Relaxed point defects in MgSbRb (P4/nmm)

Each is one defect in a periodic cell, named by the atoms that it adds and removes. Nearby atoms may have rearranged, and its site needn't be the most stable one. Unless it was free, the lattice is the bulk crystal's, which may come from another functional.

One Sb vacancy (Mg16Rb16Sb15, charge -3, atomic moments summing to 0.7 μB), relaxed in r2SCAN:
47
Lattice="0 9.7839 -8.5616 9.7839 0 -8.5616 -9.7839 0 -8.5616" pbc="T T T"
Rb -1.196 8.594 -22.684
Rb 1.214 6.116 -20.145
Sb -1.288 3.735 -18.891
Sb -6.048 8.492 -18.894
Sb -1.219 8.567 -18.724
Sb 3.665 8.563 -18.71
Mg -1.221 6.079 -17.187
Mg -3.708 8.566 -17.185
Mg 3.631 6.078 -17.148
Mg 1.209 8.563 -17.083
Mg 6.149 8.598 -17.147
Mg -0.966 1.304 -16.965
Mg 1.138 3.406 -16.966
Mg -8.479 8.823 -16.966
Sb -3.672 6.115 -15.55
Sb 6.115 6.115 -15.557
Sb 1.201 6.108 -15.532
Rb 3.677 8.551 -14.166
Rb 3.632 3.639 -14.122
Rb -6.098 3.689 -14.129
Rb -1.235 3.68 -14.073
Rb -1.245 8.542 -14.128
Rb -6.108 8.552 -14.07
Rb 6.115 6.113 -11.707
Rb -3.668 1.216 -11.585
Rb 6.113 1.228 -11.584
Rb 1.228 6.109 -11.583
Rb 1.221 1.224 -11.519
Rb -3.67 6.115 -11.546
Sb -6.122 3.664 -10.213
Sb 3.662 3.662 -10.163
Sb -1.221 8.565 -10.213
Sb -1.222 3.666 -10.144
Mg -3.709 3.632 -8.585
Mg 6.149 3.663 -8.625
Mg -1.188 6.153 -8.586
Mg 3.662 6.151 -8.625
Mg -1.225 1.21 -8.517
Mg 3.666 1.235 -8.52
Mg 1.235 3.668 -8.52
Mg -6.376 1.14 -8.403
Sb -3.68 1.204 -6.964
Sb 6.119 1.241 -6.965
Sb 1.238 6.123 -6.966
Sb 1.22 1.224 -6.918
Rb -1.235 3.68 -5.604
Rb 1.222 1.221 -2.977

One Sb vacancy (Mg16Rb16Sb15, charge -1, atomic moments summing to 0.6 μB), relaxed in r2SCAN:
47
Lattice="0 9.7839 -8.5616 9.7839 0 -8.5616 -9.7839 0 -8.5616" pbc="T T T"
Rb -1.267 8.519 -22.666
Rb 1.216 6.088 -20.143
Sb -1.224 3.669 -18.774
Sb -6.12 8.561 -18.771
Sb -1.221 8.565 -18.74
Sb 3.661 8.569 -18.748
Mg -1.205 6.091 -17.151
Mg 3.642 6.095 -17.161
Mg 6.133 8.587 -17.157
Mg -3.695 8.582 -17.15
Mg 1.219 8.559 -17.101
Mg -1.071 1.224 -17.012
Mg 1.223 3.514 -17.016
Mg -8.564 8.716 -17.007
Sb 6.111 6.115 -15.566
Sb -3.671 6.115 -15.541
Sb 1.226 6.112 -15.511
Rb -6.107 3.68 -14.124
Rb -1.237 3.68 -14.128
Rb 3.707 3.711 -14.105
Rb -6.106 8.549 -14.128
Rb -1.235 8.552 -14.125
Rb 3.671 8.554 -14.122
Rb -3.696 1.216 -11.581
Rb 1.221 1.221 -11.569
Rb 6.139 1.228 -11.581
Rb -3.67 6.115 -11.592
Rb 1.227 6.142 -11.58
Rb 6.112 6.115 -11.603
Sb -6.125 3.662 -10.215
Sb -1.215 3.661 -10.188
Sb 3.664 3.664 -10.181
Sb -1.213 8.569 -10.208
Mg -3.69 3.644 -8.599
Mg 6.136 3.649 -8.59
Mg -1.2 6.134 -8.595
Mg 3.646 6.137 -8.589
Mg -6.271 1.226 -8.452
Mg -1.227 1.22 -8.538
Mg 3.668 1.225 -8.539
Mg 1.224 3.669 -8.539
Sb -3.673 1.227 -6.948
Sb 1.22 1.222 -6.94
Sb 6.113 1.22 -6.948
Sb 1.217 6.114 -6.949
Rb -1.232 3.674 -5.56
Rb 1.221 1.223 -3.03

One Sb vacancy (Mg16Rb16Sb15, charge -2, atomic moments summing to 1 μB), relaxed in r2SCAN:
47
Lattice="0 9.7839 -8.5616 9.7839 0 -8.5616 -9.7839 0 -8.5616" pbc="T T T"
Rb -1.204 8.584 -22.654
Rb 1.217 6.124 -20.144
Sb -1.242 3.687 -18.807
Sb -6.096 8.54 -18.808
Sb -1.23 8.556 -18.708
Sb 3.669 8.56 -18.711
Mg -1.006 1.222 -17.052
Mg 1.222 3.451 -17.052
Mg -1.213 6.082 -17.148
Mg 3.652 6.085 -17.146
Mg -3.704 8.574 -17.148
Mg 1.218 8.55 -17.088
Mg 6.144 8.576 -17.145
Mg -8.563 8.778 -17.053
Sb -3.673 6.115 -15.531
Sb 1.223 6.089 -15.527
Sb 6.112 6.115 -15.523
Rb -1.185 3.629 -14.105
Rb 3.643 3.648 -14.093
Rb -6.104 3.684 -14.141
Rb -1.24 8.548 -14.14
Rb -6.159 8.603 -14.104
Rb 3.671 8.556 -14.137
Rb -3.66 1.219 -11.583
Rb 6.105 1.226 -11.582
Rb -3.67 6.115 -11.604
Rb 1.224 6.102 -11.582
Rb 6.114 6.112 -11.623
Rb 1.22 1.223 -11.479
Sb -6.099 3.688 -10.253
Sb -1.243 8.541 -10.253
Sb -1.225 3.668 -10.148
Sb 3.673 3.673 -10.147
Mg -3.702 3.655 -8.583
Mg 6.146 3.655 -8.587
Mg -1.21 6.145 -8.584
Mg 3.654 6.147 -8.587
Mg -6.335 1.223 -8.493
Mg -1.238 1.219 -8.525
Mg 3.679 1.226 -8.526
Mg 1.225 3.681 -8.525
Sb -3.702 1.226 -6.964
Sb 6.141 1.22 -6.964
Sb 1.218 6.144 -6.963
Sb 1.221 1.224 -6.93
Rb -1.23 3.674 -5.576
Rb 1.222 1.222 -3.03

One interstitial Sb atom (Mg16Rb16Sb17, charge +1), loosely relaxed in r2SCAN:
49
Lattice="0 9.7839 -8.5616 9.7839 0 -8.5616 -9.7839 0 -8.5616" pbc="T T T"
Rb -1.251 8.516 -22.711
Rb 1.209 6.138 -20.176
Sb -6.128 8.525 -18.777
Sb -1.278 8.528 -18.756
Sb -1.207 3.71 -18.745
Sb 3.603 8.565 -18.612
Mg 1.211 3.67 -17.161
Mg -1.236 6.113 -17.163
Mg -3.686 8.555 -17.164
Mg 1.119 8.599 -17.126
Mg 6.143 8.599 -17.141
Mg 3.681 5.961 -17.006
Mg -6.113 6.268 -17.004
Sb 1.197 1.222 -15.61
Sb -3.678 6.103 -15.529
Sb 1.232 6.127 -15.545
Sb 6.107 6.117 -15.521
Rb -1.247 3.714 -14.161
Rb -1.211 8.437 -14.188
Rb 3.647 3.598 -14.095
Rb -6.12 3.692 -14.097
Rb 3.661 8.536 -14.099
Rb -6.135 8.633 -14.092
Rb 0.561 1.222 -11.896
Rb -3.718 1.224 -11.601
Rb 1.206 6.091 -11.614
Rb 6.091 6.075 -11.613
Rb -3.696 6.15 -11.61
Sb 3.977 1.222 -11.489
Sb -6.128 3.702 -10.214
Sb -1.272 3.706 -10.198
Sb -1.209 8.514 -10.186
Sb 3.616 3.664 -10.055
Mg -6.133 1.221 -8.605
Mg -1.265 1.225 -8.608
Mg 8.549 1.22 -8.607
Mg 1.127 3.637 -8.564
Mg 6.144 3.626 -8.582
Mg -3.683 3.671 -8.599
Mg -1.235 6.116 -8.597
Mg 1.212 8.559 -8.596
Mg 3.653 1.223 -8.374
Sb -3.69 1.222 -7.061
Sb 1.23 6.111 -6.97
Sb 1.153 1.225 -6.907
Sb 6.131 1.221 -6.918
Rb -1.202 3.793 -5.615
Rb -2.533 1.223 -3.611
Rb 1.295 1.219 -3.023

One interstitial Sb atom (Mg16Rb16Sb17, charge +3), relaxed in r2SCAN:
49
Lattice="0 9.7839 -8.5616 9.7839 0 -8.5616 -9.7839 0 -8.5616" pbc="T T T"
Rb -1.191 8.561 -22.711
Rb 1.225 6.135 -20.155
Sb -6.115 8.274 -18.995
Sb -1.248 3.671 -18.779
Sb 3.665 8.535 -18.727
Sb -1.209 8.585 -18.749
Mg -3.697 8.393 -17.264
Mg 1.027 3.747 -17.156
Mg -3.673 3.664 -17.104
Mg -1.245 6.133 -17.11
Mg 1.219 8.584 -17.143
Mg 6.102 8.576 -17.122
Mg 3.657 6.205 -17.042
Sb 1.336 1.153 -15.633
Sb 3.684 2.934 -15.625
Sb -3.677 6.114 -15.502
Sb 1.18 6.121 -15.52
Sb 6.132 6.089 -15.526
Rb 3.655 8.716 -14.176
Rb -6.119 3.644 -14.13
Rb -1.225 3.65 -14.098
Rb -1.268 8.573 -14.097
Rb -6.112 8.5 -14.049
Rb 3.645 5.225 -13.165
Rb -3.58 1.171 -11.673
Rb 1.329 1.255 -11.69
Rb 6.016 1.254 -11.666
Rb -3.677 6.137 -11.587
Rb 6.439 6.122 -11.603
Rb 0.881 6.153 -11.589
Sb -1.195 3.67 -10.234
Sb 3.669 3.593 -10.081
Sb -1.243 8.59 -10.129
Sb -6.116 3.548 -9.957
Mg -6.112 0.756 -8.946
Mg -1.115 1.25 -8.703
Mg 8.461 1.259 -8.667
Mg 1.256 8.396 -8.68
Mg 3.668 1.191 -8.551
Mg -3.466 3.73 -8.609
Mg 1.222 3.668 -8.553
Mg 3.667 6.016 -8.558
Mg -1.209 6.12 -8.538
Sb -3.758 1.145 -7.075
Sb 1.172 1.227 -6.946
Sb 6.159 1.217 -6.932
Sb 1.223 6.11 -6.942
Rb -1.229 3.639 -5.531
Rb 1.125 1.173 -3.105

One interstitial Sb atom (Mg16Rb16Sb17, charge -1), loosely relaxed in r2SCAN:
49
Lattice="0 9.7839 -8.5616 9.7839 0 -8.5616 -9.7839 0 -8.5616" pbc="T T T"
Rb -1.215 8.565 -22.655
Rb 1.23 6.357 -20.262
Sb -1.297 3.741 -18.898
Sb -6.037 8.481 -18.9
Sb -1.245 8.535 -18.62
Sb 3.698 8.531 -18.634
Mg 1.232 3.813 -17.41
Mg -3.65 3.705 -17.125
Mg -6.077 6.131 -17.126
Mg -1.26 6.095 -17.126
Mg 3.709 6.09 -17.136
Mg -3.687 8.523 -17.126
Mg 6.14 8.52 -17.136
Mg 1.23 8.469 -17.02
Sb 1.226 1.217 -16.334
Sb 1.231 6.037 -15.545
Sb -3.671 6.116 -15.471
Sb 6.116 6.115 -15.491
Rb -1.211 3.655 -14.161
Rb -6.145 8.59 -14.164
Rb -6.104 3.68 -14.136
Rb 3.675 3.671 -14.09
Rb -1.234 8.549 -14.136
Rb 3.689 8.54 -14.128
Sb 1.22 1.237 -13.637
Rb -3.417 1.224 -11.705
Rb 5.869 1.215 -11.702
Rb 1.22 5.859 -11.708
Rb -3.67 6.115 -11.665
Rb 6.119 6.113 -11.666
Rb 1.225 1.218 -10.642
Sb -6.044 3.737 -10.355
Sb -1.291 8.49 -10.356
Sb -1.249 3.694 -10.071
Sb 3.694 3.69 -10.058
Mg -5.964 1.228 -8.852
Mg 1.217 8.407 -8.852
Mg 8.414 1.214 -8.849
Mg -3.691 3.708 -8.575
Mg -1.262 6.137 -8.576
Mg -1.312 1.227 -8.459
Mg 3.76 1.215 -8.459
Mg 1.219 3.757 -8.46
Sb -3.744 1.23 -6.984
Sb 6.192 1.214 -6.984
Sb 1.215 6.188 -6.984
Sb 1.223 1.223 -6.902
Rb -1.242 3.688 -5.565
Rb 1.224 1.221 -3.06

One interstitial Sb atom (Mg16Rb16Sb17, charge -3), loosely relaxed in r2SCAN:
49
Lattice="0 9.7839 -8.5616 9.7839 0 -8.5616 -9.7839 0 -8.5616" pbc="T T T"
Rb -1.114 8.709 -22.778
Rb 0.952 6.182 -20.136
Sb -1.356 3.79 -18.959
Sb -1.121 8.632 -18.843
Sb -6.122 8.628 -18.656
Sb 3.677 8.558 -18.642
Mg 1.084 3.845 -17.261
Mg -1.297 6.24 -17.222
Mg 1.221 8.601 -17.185
Mg 6.125 8.61 -17.175
Mg 3.667 6.171 -17.104
Mg -7.842 8.714 -16.28
Mg -4.39 8.709 -16.299
Sb 0.874 1.553 -15.759
Sb -3.639 6.004 -15.576
Sb 1.162 6.194 -15.532
Sb 6.171 6.193 -15.527
Sb -6.114 9.66 -14.254
Rb 3.662 3.643 -14.164
Rb 3.672 8.604 -14.172
Rb -1.333 8.705 -14.221
Rb -6.117 3.432 -14.137
Rb -1.281 3.727 -14.104
Rb -6.106 6.694 -13.211
Rb 5.981 1.15 -11.853
Rb 1.374 1.138 -11.848
Rb 1.265 6.329 -11.574
Rb 6.073 6.332 -11.578
Rb -3.396 6.207 -11.543
Rb -3.669 1.189 -11.349
Sb -1.1 3.805 -10.367
Sb 3.67 3.698 -10.274
Sb -1.308 8.641 -10.26
Sb -6.119 3.789 -10.222
Mg -1.049 1.308 -8.776
Mg 8.399 1.324 -8.768
Mg 1.248 3.661 -8.677
Mg 6.1 3.659 -8.684
Mg -3.548 3.839 -8.696
Mg 3.676 1.229 -8.615
Mg 3.668 6.089 -8.604
Mg -1.139 6.246 -8.647
Mg -6.121 1.355 -8.301
Sb -3.316 1.526 -7.222
Sb 1.269 1.249 -6.998
Sb 6.079 1.259 -6.984
Sb 1.201 5.998 -7.002
Rb -1.173 3.711 -5.603
Rb 1.223 1.196 -2.802

One interstitial Sb atom (Mg16Rb16Sb17, charge +2, atomic moments summing to 0.4 μB), loosely relaxed in r2SCAN:
49
Lattice="0 9.7839 -8.5616 9.7839 0 -8.5616 -9.7839 0 -8.5616" pbc="T T T"
Rb -1.227 8.555 -22.692
Rb 1.231 6.122 -20.189
Sb -6.113 8.435 -18.923
Sb -1.218 8.597 -18.75
Sb -1.184 3.678 -18.743
Sb 3.668 8.552 -18.747
Mg -3.719 8.426 -17.254
Mg 1.314 3.725 -17.162
Mg 1.239 8.569 -17.155
Mg -3.662 3.679 -17.136
Mg -1.203 6.125 -17.115
Mg 3.664 6.11 -17.128
Mg 6.092 8.567 -17.143
Sb 1.284 1.103 -15.678
Sb -3.663 6.115 -15.538
Sb 1.198 6.136 -15.54
Sb 6.127 6.133 -15.537
Sb 3.668 2.163 -14.603
Rb 3.662 8.74 -14.179
Rb -6.116 3.668 -14.142
Rb -1.201 3.657 -14.143
Rb -1.224 8.544 -14.117
Rb -6.114 8.336 -14.045
Rb 3.657 5.279 -13.269
Rb -3.611 1.24 -11.687
Rb 1.328 1.262 -11.692
Rb 6.008 1.26 -11.684
Rb -3.675 6.123 -11.607
Rb 0.931 6.116 -11.529
Rb 6.395 6.121 -11.546
Sb -6.117 3.671 -10.288
Sb -1.273 3.674 -10.169
Sb -1.229 8.599 -10.162
Sb 3.664 3.644 -10.125
Mg -6.115 1.145 -8.958
Mg -1.05 1.25 -8.738
Mg 8.387 1.261 -8.731
Mg 1.278 8.419 -8.687
Mg 3.665 1.214 -8.594
Mg -3.771 3.722 -8.587
Mg 1.211 3.675 -8.57
Mg 3.667 6.066 -8.589
Mg -1.251 6.123 -8.54
Sb -3.721 1.103 -7.097
Sb 1.189 1.231 -6.968
Sb 6.142 1.233 -6.968
Sb 1.21 6.11 -6.98
Rb -1.251 3.66 -5.577
Rb 1.159 1.235 -3.121

One interstitial Sb atom (Mg16Rb16Sb17, charge -2, atomic moments summing to 0.4 μB), relaxed in r2SCAN:
49
Lattice="0 9.7839 -8.5616 9.7839 0 -8.5616 -9.7839 0 -8.5616" pbc="T T T"
Rb -1.145 8.667 -22.738
Rb 1.004 6.122 -20.088
Sb -1.336 3.748 -18.884
Sb -6.123 8.646 -18.768
Sb -1.149 8.604 -18.803
Sb 3.682 8.566 -18.626
Mg 1.102 3.798 -17.205
Mg -1.288 6.21 -17.183
Mg 1.219 8.595 -17.154
Mg 3.67 6.167 -17.083
Mg 6.135 8.605 -17.138
Mg -8.067 8.719 -16.627
Mg -4.216 8.718 -16.595
Sb 0.834 1.496 -15.672
Sb -3.654 6.063 -15.553
Sb 1.172 6.174 -15.521
Sb 6.165 6.174 -15.514
Rb 3.661 3.699 -14.18
Rb -1.278 8.67 -14.18
Rb -6.114 3.521 -14.103
Rb -1.302 3.742 -14.08
Rb 3.675 8.591 -14.148
Rb -6.108 6.942 -13.269
Rb 1.398 1.142 -11.812
Rb 5.953 1.144 -11.828
Rb 1.25 6.255 -11.572
Rb 6.093 6.266 -11.587
Rb -3.45 6.148 -11.489
Rb -3.616 1.209 -11.448
Sb -1.119 3.756 -10.294
Sb 3.674 3.7 -10.24
Sb -6.117 3.769 -10.204
Sb -1.256 8.607 -10.209
Mg -1.023 1.263 -8.719
Mg 8.369 1.284 -8.713
Mg 3.68 1.241 -8.572
Mg 1.26 3.661 -8.631
Mg 6.091 3.665 -8.635
Mg -3.562 3.788 -8.639
Mg 3.67 6.119 -8.599
Mg -1.151 6.205 -8.605
Mg -6.131 1.382 -8.488
Sb -3.282 1.466 -7.128
Sb 1.291 1.251 -6.964
Sb 1.222 6.05 -6.989
Sb 6.064 1.264 -6.945
Sb -6.144 0.119 -5.987
Rb -1.153 3.729 -5.568
Rb 1.174 1.22 -2.907

One interstitial Mg atom (Mg17Rb16Sb16, charge +2), loosely relaxed in r2SCAN:
49
Lattice="0 9.7839 -8.5616 9.7839 0 -8.5616 -9.7839 0 -8.5616" pbc="T T T"
Rb -1.195 8.586 -22.676
Rb 1.185 6.178 -20.213
Sb -6.108 8.399 -18.859
Sb -1.356 3.674 -18.839
Sb 3.666 8.598 -18.761
Sb -1.217 8.567 -18.649
Mg 0.993 3.685 -17.397
Mg 3.696 6.217 -17.268
Mg -1.234 6.087 -17.116
Mg -3.701 8.541 -17.126
Mg 1.251 8.54 -17.104
Mg 6.109 8.554 -17.115
Mg -3.667 3.664 -17.037
Mg -6.117 6.107 -17.037
Mg 3.512 3.427 -16.119
Sb 1.37 1.359 -15.622
Sb 1.367 5.923 -15.552
Sb 6.031 6.022 -15.545
Sb -3.638 6.146 -15.472
Rb -1.175 3.645 -14.086
Rb -6.121 3.661 -14.114
Rb 3.668 8.532 -14.106
Rb -6.135 8.61 -14.085
Rb -1.237 8.555 -14.121
Rb 3.902 3.983 -13.266
Rb -3.595 1.178 -11.657
Rb -3.628 6.157 -11.65
Rb 1.234 1.221 -11.559
Rb 6.103 1.163 -11.566
Rb 1.151 6.111 -11.569
Rb 6.223 6.204 -11.553
Sb -6.13 3.645 -10.339
Sb -1.166 3.664 -10.215
Sb -1.219 8.562 -10.135
Sb 3.649 3.639 -9.913
Mg -6.109 0.964 -8.874
Mg -3.541 3.704 -8.729
Mg 8.54 1.245 -8.595
Mg -1.238 1.254 -8.552
Mg -1.222 6.106 -8.555
Mg 1.249 8.531 -8.599
Mg 3.666 1.18 -8.463
Mg 1.188 3.665 -8.464
Sb -3.876 1.375 -7.007
Sb 1.176 1.179 -6.906
Sb 6.16 1.188 -6.914
Sb 1.192 6.157 -6.914
Rb -1.258 3.665 -5.542
Rb 1.153 1.158 -3.116

One interstitial Mg atom (Mg17Rb16Sb16, charge +1, atomic moments summing to 0.3 μB), loosely relaxed in r2SCAN:
49
Lattice="0 9.7839 -8.5616 9.7839 0 -8.5616 -9.7839 0 -8.5616" pbc="T T T"
Rb -1.184 8.568 -22.687
Rb 1.265 6.089 -20.175
Sb -6.113 8.351 -18.956
Sb -1.207 3.648 -18.761
Sb -1.179 8.568 -18.776
Sb 3.667 8.518 -18.728
Mg 1.176 3.677 -17.159
Mg -3.664 8.469 -17.226
Mg -3.652 3.65 -17.116
Mg -1.201 6.115 -17.122
Mg 3.665 6.068 -17.065
Mg 1.228 8.563 -17.147
Mg 6.106 8.564 -17.142
Sb 1.3 1.15 -15.637
Sb -3.663 6.108 -15.531
Sb 1.194 6.119 -15.516
Sb 6.138 6.113 -15.523
Mg 3.659 2.882 -15.375
Rb 3.662 8.73 -14.199
Rb -1.176 3.619 -14.131
Rb -6.118 3.656 -14.132
Rb -6.119 8.535 -14.1
Rb -1.267 8.571 -14.137
Rb 3.663 5.365 -13.122
Rb -3.614 1.197 -11.656
Rb 1.333 1.277 -11.7
Rb 6.004 1.27 -11.699
Rb -3.71 6.091 -11.613
Rb 0.891 6.116 -11.538
Rb 6.442 6.113 -11.539
Sb -1.243 3.646 -10.2
Sb -1.272 8.569 -10.203
Sb -6.118 3.589 -10.118
Sb 3.668 3.612 -10.088
Mg -6.113 0.919 -8.898
Mg 1.214 8.469 -8.664
Mg -1.208 1.21 -8.632
Mg 3.668 1.192 -8.561
Mg 8.538 1.209 -8.628
Mg -3.628 3.671 -8.594
Mg 1.202 3.651 -8.558
Mg -1.251 6.113 -8.561
Mg 3.666 6.051 -8.577
Sb -3.747 1.147 -7.069
Sb 1.182 1.22 -6.958
Sb 6.15 1.218 -6.951
Sb 1.208 6.109 -6.973
Rb -1.273 3.622 -5.57
Rb 1.163 1.194 -3.099

Sb in place of one Rb atom (Mg16Rb15Sb17, charge +2), relaxed in r2SCAN:
48
Lattice="0 9.7839 -8.5616 9.7839 0 -8.5616 -9.7839 0 -8.5616" pbc="T T T"
Rb -1.099 8.687 -22.575
Rb 1.231 6.125 -20.218
Sb -1.245 3.682 -18.824
Sb -6.098 8.536 -18.824
Sb 3.639 8.592 -18.755
Sb -1.166 8.618 -18.746
Mg 1.223 3.644 -17.204
Mg -3.608 3.637 -17.132
Mg -1.202 6.057 -17.142
Mg 3.665 6.053 -17.121
Mg -6.141 6.175 -17.132
Mg 1.237 8.339 -17.128
Mg -3.726 8.577 -17.142
Mg 6.178 8.56 -17.122
Sb 1.224 1.222 -15.643
Sb -3.672 6.108 -15.619
Sb 1.226 6.044 -15.507
Sb 6.12 6.107 -15.544
Rb -1.26 8.517 -14.151
Rb -6.074 3.703 -14.144
Rb 3.712 8.512 -14.136
Rb 3.544 3.546 -14.022
Rb -1.104 3.55 -14.044
Rb -6.236 8.681 -14.032
Rb -3.653 1.223 -11.662
Rb 6.103 1.209 -11.658
Rb -3.666 6.111 -11.683
Rb 1.217 6.099 -11.665
Rb 6.118 6.11 -11.607
Sb -6.098 3.675 -10.256
Sb -1.231 8.541 -10.26
Sb 1.218 1.273 -10.246
Sb -1.175 3.624 -10.192
Sb 3.596 3.598 -10.185
Mg -6.138 1.217 -8.643
Mg 3.899 1.196 -8.55
Mg 8.586 1.217 -8.643
Mg 1.224 8.585 -8.643
Mg -1.454 1.221 -8.548
Mg -3.732 3.652 -8.55
Mg 1.212 3.909 -8.531
Mg -1.21 6.179 -8.55
Sb 1.223 1.226 -7.269
Sb -3.745 1.218 -6.936
Sb 6.191 1.212 -6.937
Sb 1.222 6.197 -6.927
Rb -1.266 3.707 -5.563
Rb 1.224 1.219 -3.072

Sb in place of one Rb atom (Mg16Rb15Sb17, charge -2), loosely relaxed in r2SCAN:
48
Lattice="0 9.7839 -8.5616 9.7839 0 -8.5616 -9.7839 0 -8.5616" pbc="T T T"
Rb -1.178 8.608 -22.559
Rb 1.216 6.323 -20.184
Sb -1.258 3.691 -18.763
Sb -6.093 8.526 -18.763
Sb -1.276 8.507 -18.629
Sb 3.703 8.511 -18.646
Mg 1.219 3.741 -17.186
Mg -3.676 3.69 -17.051
Mg -6.094 6.107 -17.053
Mg -1.261 6.105 -17.05
Mg 3.688 6.107 -17.065
Mg -3.678 8.523 -17.05
Mg 6.106 8.525 -17.065
Mg 1.217 8.586 -17.15
Sb 1.216 1.214 -15.761
Sb 1.22 6.112 -15.497
Sb -3.679 6.107 -15.377
Sb 6.106 6.107 -15.406
Rb -6.139 3.647 -14.091
Rb -1.218 8.566 -14.09
Rb 3.654 8.56 -14.087
Rb -1.167 3.594 -14.026
Rb 3.599 3.599 -13.989
Rb -6.19 8.621 -14.026
Sb 1.212 1.207 -12.869
Rb -3.463 1.215 -11.622
Rb 5.897 1.212 -11.617
Rb 1.213 5.897 -11.619
Rb -3.677 6.106 -11.563
Rb 6.108 6.106 -11.574
Sb -6.1 3.683 -10.208
Sb -1.253 8.53 -10.209
Sb -1.274 3.703 -10.085
Sb 3.706 3.705 -10.068
Mg -6.043 1.219 -8.625
Mg -1.199 1.217 -8.589
Mg 3.627 1.212 -8.59
Mg 8.474 1.212 -8.627
Mg 1.212 3.628 -8.591
Mg 1.213 8.474 -8.627
Mg -3.677 3.689 -8.503
Mg -1.26 6.106 -8.504
Sb -3.672 1.221 -6.936
Sb 1.215 1.216 -6.902
Sb 6.102 1.209 -6.937
Sb 1.209 6.103 -6.938
Rb -1.225 3.656 -5.525
Rb 1.215 1.214 -2.986

Sb in place of one Rb atom (Mg16Rb15Sb17, charge -4), relaxed in r2SCAN:
48
Lattice="0 9.7839 -8.5616 9.7839 0 -8.5616 -9.7839 0 -8.5616" pbc="T T T"
Rb -0.939 8.846 -22.346
Rb 1.222 6.142 -20.136
Sb -1.241 3.668 -18.779
Sb -6.116 8.542 -18.78
Sb -1.45 8.334 -18.62
Sb 3.893 8.324 -18.628
Mg 1.225 8.922 -17.762
Mg 1.218 3.674 -17.169
Mg -3.598 3.692 -16.992
Mg -1.255 6.029 -16.989
Mg 3.705 6.025 -16.985
Mg -6.091 6.185 -16.993
Mg -3.756 8.53 -16.989
Mg 6.186 8.498 -16.982
Sb 1.208 1.208 -15.792
Sb 1.221 6.008 -15.471
Sb -3.678 6.106 -15.308
Sb 6.103 6.104 -15.262
Rb -6.2 3.584 -14.294
Rb -1.147 8.639 -14.316
Rb 3.576 8.626 -14.288
Rb -0.928 3.351 -13.796
Rb 3.37 3.37 -13.797
Rb -6.431 8.856 -13.799
Rb -3.642 1.22 -11.574
Rb 6.06 1.205 -11.578
Rb -3.68 6.104 -11.64
Rb 1.206 6.058 -11.58
Rb 6.109 6.108 -11.586
Sb 1.226 1.224 -11.401
Sb -6.11 3.673 -10.229
Sb -1.251 8.531 -10.23
Sb -1.461 3.893 -10.07
Sb 3.885 3.885 -10.059
Mg -0.861 1.227 -9.201
Mg 3.345 1.224 -9.134
Mg 1.222 3.352 -9.128
Mg -6.11 1.218 -8.608
Mg 8.527 1.203 -8.612
Mg 1.204 8.527 -8.613
Mg -3.758 3.706 -8.423
Mg -1.287 6.184 -8.422
Sb 1.217 1.218 -7.063
Sb -3.776 1.222 -6.91
Sb 6.175 1.206 -6.924
Sb 1.205 6.175 -6.924
Rb -1.161 3.578 -5.725
Rb 1.212 1.211 -2.967

Sb in place of one Rb atom (Mg16Rb15Sb17, charge -1, atomic moments summing to 0.4 μB), loosely relaxed in r2SCAN:
48
Lattice="0 9.7839 -8.5616 9.7839 0 -8.5616 -9.7839 0 -8.5616" pbc="T T T"
Rb -1.207 8.571 -22.593
Rb 1.234 6.258 -20.164
Sb -1.25 3.684 -18.757
Sb -6.101 8.532 -18.757
Sb -1.249 8.539 -18.689
Sb 3.714 8.506 -18.654
Mg 1.193 3.765 -17.168
Mg 1.225 8.598 -17.16
Mg -3.685 3.678 -17.083
Mg -6.106 6.095 -17.086
Mg -1.248 6.119 -17.085
Mg 3.685 6.112 -17.057
Mg -3.668 8.538 -17.082
Mg 6.104 8.528 -17.053
Sb 1.215 1.214 -15.701
Sb 1.208 6.122 -15.491
Sb -3.678 6.107 -15.441
Sb 6.104 6.105 -15.397
Rb -6.135 3.652 -14.084
Rb -1.22 8.563 -14.086
Rb 3.646 8.567 -14.082
Rb -1.211 3.65 -14.033
Rb 3.627 3.636 -14.026
Rb -6.144 8.565 -14.031
Sb 1.21 1.206 -12.833
Rb -3.538 1.231 -11.602
Rb 5.971 1.197 -11.602
Rb 1.197 5.959 -11.603
Rb -3.678 6.105 -11.556
Rb 6.108 6.106 -11.571
Sb -6.125 3.659 -10.159
Sb -1.23 8.552 -10.158
Sb -1.283 3.707 -10.095
Sb 3.679 3.676 -10.127
Mg -6.019 1.193 -8.606
Mg -1.194 1.225 -8.595
Mg 3.623 1.206 -8.594
Mg 8.449 1.237 -8.607
Mg 1.205 3.618 -8.599
Mg 1.237 8.449 -8.607
Mg -3.675 3.685 -8.493
Mg -1.257 6.099 -8.495
Sb -3.669 1.211 -6.923
Sb 1.215 1.216 -6.911
Sb 6.099 1.221 -6.925
Sb 1.221 6.093 -6.931
Rb -1.218 3.648 -5.52
Rb 1.215 1.214 -3.008
